Relaxed point defects in RhSiSe3 (R-3)

Each is one defect in a periodic cell, named by the atoms that it adds and removes. Nearby atoms may have rearranged, and its site needn't be the most stable one. Unless it was free, the lattice is the bulk crystal's, which may come from another functional.

One interstitial H atom (HRh10Se30Si10, charge +1), loosely relaxed in r2SCAN+rVV10:
51
Lattice="0 -7.1657 -6.3696 9.3085 -5.3743 0 -3.1028 -8.9571 6.3696" pbc="T T T"
Se 5.097 -12.372 -4.759
Se 1.94 -10.949 -4.786
Se 8.165 -10.909 -4.768
Se 5.412 -8.986 -4.791
Se 8.47 -14.351 -4.742
Se 2.009 -7.042 -4.54
Si 3.178 -9.092 -4.333
Rh 3.108 -12.553 -3.215
Rh 0.003 -10.756 -3.168
Rh 6.213 -10.755 -3.173
Rh -0.029 -7.164 -3.183
Si 0.02 -14.336 -2.097
Si 6.206 -14.344 -2.06
Si 3.104 -8.946 -2.076
Si 0 -3.582 -2.072
Se 7.335 -16.311 -1.618
Se 3.938 -14.311 -1.619
Se 1.157 -12.389 -1.622
Se 7.347 -12.375 -1.614
Se 4.216 -10.92 -1.635
Se 0.838 -8.946 -1.618
Se 7.04 -8.935 -1.633
Se 4.268 -7.003 -1.625
Se 1.117 -5.541 -1.595
H -1.348 -15.621 0.421
Se 5.096 -15.941 1.597
Se 1.965 -14.479 1.602
Se -0.827 -12.552 1.594
Se 5.385 -12.553 1.604
Se 1.998 -10.559 1.603
Se -1.14 -9.117 1.59
Se 5.066 -9.129 1.621
Se 2.285 -7.193 1.607
Se -1.115 -5.19 1.609
Si 3.118 -12.526 2.044
Si 0.01 -7.167 2.034
Si 6.214 -17.911 2.055
Si 6.205 -7.173 2.07
Rh 3.112 -16.126 3.142
Rh 0.014 -10.743 3.146
Rh 0.016 -14.3 3.207
Rh 6.215 -14.334 3.182
Rh 6.214 -10.75 3.162
Rh 3.11 -8.96 3.201
Si 3.121 -12.543 4.285
Se 4.228 -14.521 4.726
Se 0.844 -12.514 4.727
Se -1.947 -10.589 4.729
Se 1.123 -9.142 4.742
Se -2.244 -7.171 4.741
Se 4.26 -10.594 4.753

One interstitial H atom (HRh10Se30Si10, charge -1), loosely relaxed in r2SCAN+rVV10:
51
Lattice="0 -7.1657 -6.3696 9.3085 -5.3743 0 -3.1028 -8.9571 6.3696" pbc="T T T"
H 3.125 -8.94 -6.119
Se 8.483 -14.35 -4.723
Se 5.091 -12.36 -4.72
Se 1.898 -11.022 -4.713
Se 8.166 -10.901 -4.729
Si 3.107 -8.956 -4.667
Se 5.509 -8.976 -4.69
Se 1.922 -6.872 -4.707
Rh 3.095 -12.574 -3.19
Rh -0.018 -10.778 -3.157
Rh -0.009 -7.143 -3.185
Rh 6.232 -10.756 -3.138
Rh 3.093 -5.354 -3.147
Si 3.102 -8.966 -2.35
Si -0.002 -14.331 -2.054
Si 6.208 -14.344 -2.033
Si -0.001 -3.582 -2.042
Se 4.177 -10.874 -1.679
Se 0.907 -8.951 -1.691
Se 4.215 -7.074 -1.679
Se 7.311 -16.31 -1.585
Se 3.95 -14.328 -1.588
Se 1.144 -12.393 -1.592
Se 7.345 -12.415 -1.554
Se 7.052 -8.938 -1.585
Se 1.114 -5.547 -1.588
Se 5.105 -15.936 1.638
Se 1.952 -14.5 1.645
Se 5.356 -12.551 1.626
Se 1.976 -10.576 1.638
Se -1.14 -9.122 1.635
Se 5.064 -9.108 1.621
Se 2.266 -7.202 1.623
Se -1.141 -5.213 1.628
Se -0.83 -12.531 1.651
Si 6.211 -17.908 2.09
Si 3.095 -12.544 2.091
Si 0 -7.166 2.076
Si 6.214 -7.165 2.094
Rh 3.138 -16.119 3.19
Rh 6.2 -14.324 3.218
Rh 6.201 -10.752 3.183
Rh 0.004 -10.744 3.208
Rh 3.102 -8.957 3.214
Si 3.106 -12.535 4.331
Se 4.22 -14.49 4.794
Se 0.851 -12.533 4.786
Se -1.975 -10.577 4.766
Se 4.252 -10.583 4.771
Se 1.137 -9.118 4.766
Se -2.269 -7.146 4.768

One interstitial H atom (HRh10Se30Si10, atomic moments summing to 0.7 μB), loosely relaxed in r2SCAN+rVV10:
51
Lattice="0 -7.1657 -6.3696 9.3085 -5.3743 0 -3.1028 -8.9571 6.3696" pbc="T T T"
H 3.134 -8.947 -6.18
Se 8.477 -14.349 -4.718
Se 5.087 -12.366 -4.728
Se 1.907 -10.996 -4.674
Se 8.167 -10.901 -4.732
Si 3.109 -8.958 -4.728
Se 5.481 -8.978 -4.667
Se 1.933 -6.903 -4.671
Rh 3.096 -12.569 -3.183
Rh -0.004 -7.149 -3.175
Rh -0.014 -10.769 -3.14
Rh 6.223 -10.755 -3.139
Rh 3.098 -5.362 -3.147
Si 3.104 -8.965 -2.346
Si -0.006 -14.33 -2.048
Si 6.205 -14.343 -2.032
Si 0.002 -3.58 -2.043
Se 4.182 -10.876 -1.7
Se 0.906 -8.945 -1.7
Se 4.221 -7.07 -1.702
Se 7.313 -16.308 -1.581
Se 3.945 -14.326 -1.585
Se 1.145 -12.393 -1.582
Se 7.345 -12.405 -1.562
Se 7.051 -8.94 -1.589
Se 1.121 -5.542 -1.578
Se 5.108 -15.931 1.636
Se 1.957 -14.495 1.635
Se -0.829 -12.536 1.645
Se 5.363 -12.549 1.635
Se 1.98 -10.571 1.641
Se -1.143 -9.119 1.638
Se 5.06 -9.119 1.629
Se 2.267 -7.205 1.63
Se -1.137 -5.206 1.635
Si 6.214 -17.905 2.088
Si 3.099 -12.538 2.089
Si -0.001 -7.166 2.081
Si 6.207 -7.171 2.094
Rh 3.129 -16.121 3.185
Rh 6.2 -14.324 3.222
Rh 0.002 -10.744 3.201
Rh 6.202 -10.75 3.191
Rh 3.103 -8.958 3.224
Si 3.107 -12.538 4.33
Se 4.22 -14.498 4.789
Se 0.845 -12.531 4.773
Se -1.972 -10.575 4.765
Se 4.247 -10.586 4.783
Se 1.129 -9.126 4.761
Se -2.269 -7.15 4.778
